Relaxed surfaces of ZrMn4Al8 (I4/mmm)

Miller indices refer to the conventional cell with roughly a = 8.8 Å, c = 5.0 Å. A slab's termination, or an adsorbate's site, needn't be the most stable one. Unless it was free, the lattice is the bulk crystal's, which may come from another functional.

A (100) slab (24 Al, 12 Mn and 3 Zr atoms, net moment 33.3 μB), relaxed in r2SCAN with the first 13 atoms held:
39
Lattice="5.159 0 0 0 8.6735 0 0 0 26.6055" pbc="T T F"
Al 2.579 4.337 11.837
Al 2.579 0 12.342
Mn 1.29 2.168 12.6
Mn 3.869 2.168 12.6
Mn 1.29 6.505 12.6
Mn 3.869 6.505 12.6
Al 0 4.337 12.859
Al 0 0 13.364
Al 2.579 1.405 14.769
Al 0 2.427 14.769
Zr 2.579 4.337 14.769
Al 0 6.247 14.769
Al 2.579 7.269 14.769
Al 0 0 7.479
Al 0 4.337 7.988
Mn 1.258 2.128 8.198
Mn 3.901 2.128 8.198
Mn 1.258 6.546 8.198
Mn 3.901 6.546 8.198
Al 2.579 0 8.495
Al 2.579 4.337 8.915
Al 2.579 1.901 10.425
Al 2.579 6.773 10.425
Zr 0 0 10.523
Al 0 2.953 10.452
Al 0 5.72 10.452
Al 0 0 16.069
Al 0 4.337 16.679
Mn 1.285 2.164 16.972
Mn 3.874 2.164 16.972
Mn 1.285 6.51 16.972
Mn 3.874 6.51 16.972
Al 2.579 0 17.117
Al 2.579 4.337 17.818
Zr 0 0 18.834
Al 0 3.004 19.13
Al 0 5.67 19.13
Al 2.579 1.644 19.177
Al 2.579 7.03 19.177

A (101) slab (24 Al, 12 Mn and 3 Zr atoms, net moment 34.7 μB), relaxed in r2SCAN with the first 13 atoms held:
39
Lattice="6.6534 0 0 1.0001 6.5778 0 0 0 27.0613" pbc="T T F"
Al 2.742 0.505 11.934
Mn 5.153 1.57 11.934
Al 0.911 2.635 11.934
Mn 2.327 4.859 11.934
Zr 5.653 4.859 11.934
Al 3.408 2.929 13.174
Al 7.564 6.501 13.433
Mn 4.153 0.71 14.151
Al 5.898 2.551 14.151
Mn 1.327 3.999 14.151
Al 3.408 5.448 14.151
Al 1.742 1.497 14.869
Al 5.898 5.069 15.127
Mn 3.235 0.039 7.295
Mn 0.525 3.193 7.295
Al 4.687 2.246 7.53
Al 2.925 4.296 7.53
Zr 7.636 6.563 7.794
Al 5.428 4.665 8.633
Al 1.956 1.681 8.958
Al 4.41 0.569 9.699
Mn 6.184 2.392 9.697
Al 1.225 4.274 9.699
Mn 3.294 5.754 9.697
Al 3.769 3.239 10.372
Al 0.247 0.212 10.725
Zr 3.647 3.134 16.339
Al 5.6 0.933 16.352
Mn 6.996 3.155 16.366
Al 1.764 5.396 16.352
Mn 4.171 6.442 16.366
Al 1.533 1.318 17.665
Al 5.559 4.778 17.876
Al 4.013 0.808 18.616
Mn 5.981 2.329 18.611
Al 1.402 3.846 18.616
Mn 3.201 5.563 18.611
Al 7.471 6.421 18.97
Al 3.844 3.303 19.45

A (001) slab (40 Al, 20 Mn and 5 Zr atoms, net moment 59.6 μB), relaxed in r2SCAN:
65
Lattice="8.6735 0 0 0 8.6735 0 0 0 27.8975" pbc="T T F"
Mn 1.708 1.914 7.416
Mn 6.966 1.914 7.416
Al 4.337 2.376 8.58
Al 2.398 4.356 8.684
Al 6.275 4.356 8.684
Al 4.337 6.295 8.789
Al 2.946 8.643 8.763
Al 5.727 8.643 8.763
Al 0 5.739 8.876
Al 0 3.078 8.985
Zr 0 0.141 9.082
Mn 2.133 6.543 9.972
Mn 6.54 6.543 9.972
Mn 2.193 2.185 10.068
Mn 6.48 2.185 10.068
Al 4.337 1.39 11.305
Zr 4.337 4.325 11.307
Al 1.405 4.364 11.309
Al 7.268 4.364 11.309
Al 4.337 7.261 11.328
Al 1.932 0.008 11.376
Al 6.742 0.008 11.376
Al 0 1.919 11.428
Al 0 6.797 11.396
Mn 2.194 2.194 12.661
Mn 6.479 2.194 12.661
Mn 2.181 6.499 12.651
Mn 6.492 6.499 12.651
Al 2.943 0.004 13.949
Al 5.73 0.004 13.949
Al 4.337 2.428 13.949
Al 0 2.95 13.949
Al 2.424 4.348 13.949
Al 6.25 4.348 13.949
Al 0 5.732 13.949
Al 4.337 6.254 13.949
Zr 0 8.667 13.949
Mn 2.194 2.194 15.237
Mn 6.479 2.194 15.237
Mn 2.181 6.499 15.247
Mn 6.492 6.499 15.247
Al 1.932 0.008 16.522
Al 6.742 0.008 16.522
Al 0 1.919 16.469
Al 0 6.797 16.501
Al 4.337 1.39 16.593
Zr 4.337 4.325 16.591
Al 1.405 4.364 16.588
Al 7.268 4.364 16.588
Al 4.337 7.261 16.569
Mn 2.193 2.185 17.829
Mn 6.48 2.185 17.829
Mn 2.133 6.543 17.926
Mn 6.54 6.543 17.926
Zr 0 0.141 18.816
Al 0 3.078 18.912
Al 0 5.739 19.021
Al 4.337 6.295 19.109
Al 2.946 8.643 19.135
Al 5.727 8.643 19.135
Al 2.398 4.356 19.213
Al 6.275 4.356 19.213
Al 4.337 2.376 19.317
Mn 1.708 1.914 20.482
Mn 6.966 1.914 20.482

A (111) slab (48 Al, 24 Mn and 6 Zr atoms, net moment 69.3 μB), relaxed in r2SCAN with the first 29 atoms held:
78
Lattice="10.0918 0 0 -2.6373 9.7411 0 0 0 26.2045" pbc="T T F"
Zr 2.409 5.88 10.809
Al 4.935 1.336 11.448
Al 7.454 4.629 11.448
Al 0.323 1.454 11.678
Al 6.136 9.049 11.678
Mn -0.114 3.949 11.796
Mn 4.932 3.949 11.796
Mn -1.433 8.819 11.796
Mn 3.613 8.819 11.796
Al -0.552 6.444 11.913
Al 1.09 8.589 11.913
Al 2.409 3.269 12.143
Al 4.929 6.562 12.143
Zr 7.454 2.018 12.783
Al 2.409 0.767 13.422
Al 7.343 7.216 13.422
Al 1.09 5.188 13.652
Al 2.732 7.333 13.652
Mn 4.932 0.088 13.77
Mn 9.977 0.088 13.77
Mn 3.613 4.958 13.77
Mn 8.659 4.958 13.77
Al 4.494 2.583 13.887
Al 6.136 4.728 13.887
Al -0.117 2.7 14.117
Al 4.817 9.149 14.117
Zr -0.229 7.898 14.757
Al 2.297 3.354 15.396
Al 4.817 6.647 15.396
Al -0.114 2.911 7.532
Al 4.615 9.091 7.532
Mn 2.395 1.893 7.715
Mn 7.662 1.859 7.749
Mn 6.253 6.935 7.715
Al -1.35 7.01 7.665
Al 0.335 9.212 7.665
Mn 1.202 6.803 7.777
Al 2.101 4.461 7.951
Al 3.698 6.547 7.951
Al 5.076 1.278 8.148
Al 7.547 4.508 8.148
Zr 10.052 0.031 8.892
Al -0.149 5.193 9.469
Al 2.403 8.528 9.469
Al 3.713 3.158 9.683
Al 5.376 5.332 9.683
Mn 1.186 2.939 9.823
Mn 6.228 2.957 9.761
Mn -0.11 7.807 9.825
Mn 4.927 7.829 9.823
Al 7.126 0.594 9.973
Al 8.743 2.708 9.973
Al 2.523 0.668 10.145
Al 7.469 7.131 10.145
Al 6.167 1.33 15.626
Al 7.782 3.441 15.626
Mn 3.626 1.099 15.746
Mn 2.268 5.987 15.715
Mn 7.341 5.954 15.746
Al 1.113 0.877 15.849
Al 6.899 8.438 15.849
Mn 8.707 1.06 15.855
Al -0.247 5.258 16.112
Al 2.314 8.605 16.112
Zr 4.826 4.03 16.645
Al -0.274 2.901 17.532
Al 4.582 9.247 17.532
Al -1.589 7.299 17.681
Al -0.006 9.367 17.681
Mn 2.292 2.106 17.847
Mn 0.955 6.992 17.78
Mn 6.021 6.979 17.847
Mn 7.364 2.088 17.923
Al 1.908 4.573 17.867
Al 3.539 6.704 17.867
Al 4.885 1.25 18.006
Al 7.525 4.7 18.006
Zr 9.855 0.182 18.326

A (111) slab (96 Al, 48 Mn and 12 Zr atoms, net moment 139.3 μB), relaxed in r2SCAN:
156
Lattice="10.0918 0 0 5.2746 19.4822 0 0 0 26.8439" pbc="T T F"
Zr 15.356 19.477 7.872
Al 10.47 5.188 8.183
Al 7.782 8.796 8.166
Al 13.069 15 8.172
Al 10.402 18.417 8.192
Mn 8.882 2.945 8.34
Al 6.394 3.234 8.324
Al 4.698 5.355 8.323
Mn 11.516 12.821 8.349
Al 9.032 12.875 8.323
Al 7.43 15.065 8.327
Mn 7.815 17.542 8.34
Mn 12.878 17.586 8.291
Mn 3.817 2.923 8.421
Mn 10.089 7.718 8.369
Mn 5.282 7.77 8.351
Al 2.87 0.544 8.516
Al 1.278 2.606 8.526
Mn 6.479 12.673 8.45
Al 5.555 10.335 8.573
Al 3.977 12.455 8.56
Al 7.452 0.683 8.689
Al 5.247 16.769 8.699
Al 2.59 7.134 8.764
Al 10.214 10.375 8.763
Zr 7.706 5.896 9.534
Zr 10.348 15.644 9.557
Al 5.183 1.315 10.094
Al 2.607 4.663 10.102
Al 7.841 11.06 10.125
Al 5.288 14.418 10.116
Al 9.764 1.486 10.348
Al 3.96 9.024 10.296
Al 12.395 11.206 10.284
Mn 14.217 18.607 10.336
Al 6.624 18.783 10.342
Mn 11.538 8.827 10.365
Mn 5.118 3.939 10.488
Mn 10.189 3.977 10.456
Mn 6.489 8.826 10.466
Mn 7.795 13.665 10.493
Mn 12.852 13.701 10.47
Mn 9.139 18.542 10.458
Al 10.634 6.466 10.61
Al 9.019 8.575 10.609
Al 13.287 16.226 10.575
Al 11.679 18.328 10.576
Al 7.657 3.268 10.786
Al 5.161 6.55 10.799
Al 10.313 13.013 10.8
Al 7.798 16.283 10.789
Zr 2.639 2.019 11.411
Zr 5.262 11.754 11.4
Al 7.684 0.767 12.046
Al 2.729 7.209 12.049
Al 10.313 10.494 12.042
Al 5.387 16.96 12.039
Al 8.996 5.192 12.335
Al 7.365 7.329 12.334
Al 11.646 14.95 12.335
Al 10.017 17.075 12.334
Mn 0.114 0.088 12.421
Mn 5.179 0.079 12.442
Mn 6.476 4.961 12.444
Mn 2.748 9.825 12.39
Mn 4.066 14.723 12.447
Mn 9.127 14.704 12.445
Mn 1.423 4.961 12.455
Mn 7.801 9.817 12.461
Al 5.6 2.58 12.56
Al 3.948 4.738 12.569
Al 8.242 12.319 12.575
Al 6.596 14.472 12.564
Al 10.212 2.698 12.777
Al 5.263 9.143 12.77
Al 12.839 12.436 12.768
Al 7.914 18.893 12.772
Zr 10.309 7.894 13.447
Zr 12.969 17.642 13.397
Al 7.791 3.357 14.067
Al 5.273 6.644 14.072
Al 10.439 13.101 14.076
Al 7.924 16.394 14.074
Al 3.964 1.317 14.275
Al 2.311 3.475 14.284
Al 6.591 11.065 14.28
Al 4.945 13.218 14.269
Mn 1.435 1.094 14.4
Mn 6.489 1.093 14.389
Mn 2.733 5.976 14.402
Mn 7.798 5.967 14.423
Mn 4.06 10.833 14.399
Mn 9.121 10.814 14.397
Mn 5.385 15.72 14.383
Al 9.008 0.863 14.509
Al 3.17 8.461 14.51
Al 11.632 10.587 14.509
Mn 10.438 15.711 14.454
Al 5.822 18.208 14.51
Al 10.32 5.288 14.798
Al 7.8 8.577 14.805
Al 12.966 15.043 14.802
Al 10.458 18.327 14.795
Zr 5.273 4.036 15.433
Zr 7.924 13.783 15.444
Al 12.965 12.523 16.044
Al 8.026 18.987 16.045
Al 10.346 2.786 16.058
Al 5.388 9.254 16.055
Al 14.259 16.961 16.235
Al 12.644 19.071 16.234
Al 11.6 7.209 16.268
Al 9.992 9.311 16.269
Mn 2.794 2.116 16.356
Mn 7.815 2.078 16.388
Mn 4.047 6.995 16.386
Mn 10.426 11.836 16.374
Mn 5.392 11.871 16.351
Mn 6.697 16.711 16.377
Al 8.24 4.568 16.496
Al 6.563 6.754 16.502
Mn 9.061 6.929 16.508
Al 9.226 16.513 16.548
Mn 11.741 16.71 16.479
Al 10.883 14.331 16.56
Al 5.305 1.391 16.742
Al 7.898 11.119 16.728
Al 5.345 14.477 16.719
Al 2.728 4.74 16.75
Zr 0.206 0.159 17.31
Zr 2.839 9.893 17.287
Al 7.94 8.768 18.145
Al 13.065 15.162 18.081
Al 10.597 18.403 18.08
Al 10.551 5.371 18.155
Al 6.634 3.449 18.318
Al 5.042 5.511 18.328
Al 9.21 13.082 18.284
Al 7.631 15.202 18.271
Mn 4.095 3.132 18.423
Mn 6.708 12.864 18.394
Al 3.214 0.7 18.521
Al 1.518 2.821 18.52
Mn 9.121 3.11 18.504
Mn 5.371 7.995 18.504
Al 5.756 10.472 18.517
Al 4.155 12.662 18.521
Mn 11.762 12.716 18.495
Mn 7.904 17.767 18.493
Mn 13.189 17.819 18.474
Mn 10.4 7.951 18.553
Al 7.534 0.867 18.661
Al 2.785 7.12 18.652
Al 10.209 10.536 18.672
Al 5.405 16.741 18.678
Zr 7.923 6.06 18.971
